Relaxed structures from a DFT study of BuPO3H2 adsorbed on amorphous SiO2 with 4.1 F per nm²

They can include metastable forms and reference structures, such as a clean host or a free molecule. Learned potentials proposed many of the starting structures, and made any amorphous part.

A slab (C4F6H17O57PSi29), relaxed in r2SCAN+rVV10 with the first 34 atoms held:
114
Lattice="12.0481 0 0 -0.1842 12.0409 0 0 0 34" pbc="T T F"
H 6.495 8.504 5
H 1.397 2.37 5.221
H 5.891 4.253 5.189
H 11.44 11.547 5.236
O 0.269 11.591 5.618
O 0.771 2.226 5.933
O 8.161 3.645 6.092
H 10.633 4.226 6.212
Si 6.606 3.958 6.436
Si 6.571 8.685 6.449
Si 0.771 0.764 6.654
O 7.192 10.182 6.744
H 2.94 4.14 6.884
Si 9.444 3.98 7.027
O 5.941 2.668 7.147
O 7.549 7.546 7.092
O 5.076 8.57 7.086
O 2.237 0.405 7.21
O 6.488 5.182 7.481
O 9.145 0.083 7.704
O 11.695 0.874 7.784
O 9.067 5.368 7.81
O 3.884 10.753 7.875
O 9.703 2.679 7.951
Si 7.654 6.183 7.968
Si 7.948 10.878 8
Si 3.326 0.06 8.346
Si 10.2 1.178 8.301
Si 4.285 9.267 8.312
O 8.806 9.659 8.647
O 2.967 8.441 8.835
O 6.863 11.426 9.101
O 5.329 9.28 9.562
O 2.308 11.819 9.685
Si 3.032 4.337 8.302
O 3.193 5.933 8.356
Si 5.333 2.513 8.639
O 4.472 1.153 8.65
O 4.357 3.728 9.009
O 1.782 3.66 9.07
O 7.34 6.446 9.533
Si 2.947 6.982 9.54
O 6.53 2.612 9.72
O 10.327 1.152 9.917
Si 9.182 9.52 10.238
O 1.632 6.469 10.286
O 11.718 3.351 10.444
Si 1.29 3.347 10.587
O 8.993 3.271 10.65
O 4.218 7.04 10.569
O 10.629 10.087 10.637
O 9.043 7.991 10.722
Si 7.091 11.542 10.707
Si 10.424 2.495 10.846
Si 7.586 2.504 10.915
Si 7.708 7.11 10.948
Si 5.012 8.414 10.93
Si 1.951 0.3 11.108
O 7.927 0.928 11.09
O 1.929 1.927 11.107
O 8.104 10.366 11.093
O 0.253 11.892 11.401
O 6.463 7.985 11.519
O 1.815 4.461 11.624
O 5.811 11.419 11.699
H 3.518 4.221 11.876
Si 1.411 6.179 11.911
O 4.044 9.257 11.904
Si 11.183 10.874 11.944
O 8.073 5.996 12.068
O 1.201 7.868 12.095
O 2.715 11.624 12.214
O 10.606 2.154 12.409
O 7.01 2.978 12.357
O 4.347 4.469 12.37
O 0.014 5.771 12.721
O 10.012 11.666 12.745
Si 3.325 10.291 12.927
O 11.787 9.858 13.023
O 2.667 6.214 13.115
Si 5.815 11.516 13.334
Si 0.866 8.761 13.364
Si 10.07 1.062 13.456
P 3.914 5.435 13.511
Si 8.683 5.766 13.522
Si 7.159 2.154 13.744
F 9.111 4.263 13.694
O 5.007 6.524 13.712
O 6.027 1.009 13.822
O 2.208 9.553 13.828
O 9.917 6.688 13.936
O 4.497 10.82 13.914
F 7.087 10.771 13.886
O 8.584 1.439 13.952
H 3.433 2.607 14.018
H 5.872 6.259 14.074
Si 11.517 6.41 14.095
H 1.914 3.397 14.417
O 0.239 7.772 14.507
F 7.506 6.017 14.566
F 10.987 1.103 14.733
C 2.923 3.193 14.79
F 6.855 3.167 14.912
C 3.684 4.507 15.007
H 2.874 0.425 15.131
F 11.705 5.38 15.274
H 1.25 1.067 15.408
H 4.685 4.298 15.402
H 3.179 5.159 15.727
C 2.254 0.993 15.828
C 2.852 2.37 16.072
H 3.864 2.267 16.481
H 2.187 0.419 16.753
H 2.265 2.913 16.819

A slab (C4F6H17O57PSi29), relaxed in r2SCAN+rVV10 with the first 34 atoms held:
114
Lattice="12.0481 0 0 -0.1842 12.0409 0 0 0 34" pbc="T T F"
H 6.495 8.504 5
H 1.397 2.37 5.221
H 5.891 4.253 5.189
H 11.44 11.547 5.236
O 0.269 11.591 5.618
O 0.771 2.226 5.933
O 8.161 3.645 6.092
H 10.633 4.226 6.212
Si 6.606 3.958 6.436
Si 6.571 8.685 6.449
Si 0.771 0.764 6.654
O 7.192 10.182 6.744
H 2.94 4.14 6.884
Si 9.444 3.98 7.027
O 5.941 2.668 7.147
O 7.549 7.546 7.092
O 5.076 8.57 7.086
O 2.237 0.405 7.21
O 6.488 5.182 7.481
O 9.145 0.083 7.704
O 11.695 0.874 7.784
O 9.067 5.368 7.81
O 3.884 10.753 7.875
O 9.703 2.679 7.951
Si 7.654 6.183 7.968
Si 7.948 10.878 8
Si 3.326 0.06 8.346
Si 10.2 1.178 8.301
Si 4.285 9.267 8.312
O 8.806 9.659 8.647
O 2.967 8.441 8.835
O 6.863 11.426 9.101
O 5.329 9.28 9.562
O 2.308 11.819 9.685
Si 3.009 4.293 8.328
O 3.014 5.89 8.451
O 4.476 1.161 8.656
Si 5.356 2.516 8.656
O 4.377 3.745 8.991
O 1.8 3.59 9.146
O 7.329 6.441 9.525
Si 2.855 7.017 9.564
O 6.548 2.637 9.76
O 10.345 1.099 9.906
Si 9.187 9.492 10.229
O 1.411 6.777 10.268
O 10.651 10.051 10.545
O 11.748 3.262 10.57
O 4.142 7.024 10.564
Si 1.319 3.296 10.669
O 9.027 7.968 10.732
Si 7.095 11.498 10.709
O 9.054 3.183 10.77
Si 10.464 2.36 10.927
Si 4.998 8.374 10.916
O 7.943 0.878 11.042
Si 7.611 2.454 10.96
Si 7.696 7.072 10.956
Si 2.017 0.276 11.147
O 8.133 10.347 11.103
O 1.991 1.914 11.211
O 0.329 11.811 11.354
O 6.433 7.932 11.511
O 1.724 4.567 11.629
Si 1.192 6.107 11.733
O 5.845 11.365 11.739
Si 11.419 10.63 11.848
O 4.078 9.201 11.942
O 8.023 5.928 12.044
O 2.838 11.536 12.138
O 10.715 1.84 12.43
O 7.058 2.836 12.441
O 11.728 6.081 12.35
O 0.213 9.357 12.382
H 4.163 4.832 12.555
O 1.931 7.191 12.701
Si 3.366 10.252 12.946
O 10.376 11.282 12.931
Si 1.144 8.472 13.367
Si 5.871 11.413 13.375
Si 10.213 0.73 13.475
H 2.967 2.807 13.549
Si 8.567 5.679 13.528
F 9.178 4.226 13.599
C 4.442 5.114 13.573
H 4.569 6.198 13.599
O 8.66 1.05 13.772
Si 7.32 1.947 13.781
H 5.41 4.662 13.789
O 6.121 0.877 13.924
Si 11.336 6.463 13.895
O 9.744 6.697 13.948
O 2.3 9.466 13.881
F 7.082 10.556 13.893
O 4.51 10.787 13.966
O 1.501 0.364 14.174
H 2.436 5.12 14.382
O 0.106 7.768 14.408
C 3.229 3.132 14.562
C 3.404 4.645 14.58
F 7.414 5.806 14.573
H 4.185 2.655 14.805
F 11.716 5.25 14.825
F 10.893 0.942 14.884
F 7.262 2.899 15.022
H 1.192 3.108 15.32
H 3.585 11.762 15.399
P 1.937 0.875 15.491
C 2.162 2.651 15.544
H 3.694 4.964 15.587
O 3.305 0.286 16.034
H 0.046 0.525 16.4
H 2.42 2.927 16.571
O 0.965 0.508 16.695

The free adsorbate (C4H11O3P), relaxed in r2SCAN+rVV10:
19
C4H11O3P
C -1.207 -2.489 1.169
C -0.386 -1.217 1.327
C -0.355 -0.384 0.051
C 0.472 0.891 0.208
P 0.455 1.917 -1.262
O -0.862 2.287 -1.775
O 1.347 3.199 -0.91
O 1.371 1.079 -2.286
H -2.24 -2.256 0.901
H -0.797 -3.124 0.381
H -1.225 -3.071 2.091
H 0.639 -1.47 1.619
H -0.796 -0.609 2.141
H 0.055 -0.985 -0.767
H -1.374 -0.114 -0.241
H 0.078 1.512 1.018
H 1.512 0.656 0.46
H 2.294 3.029 -0.943
H 1.02 1.147 -3.181
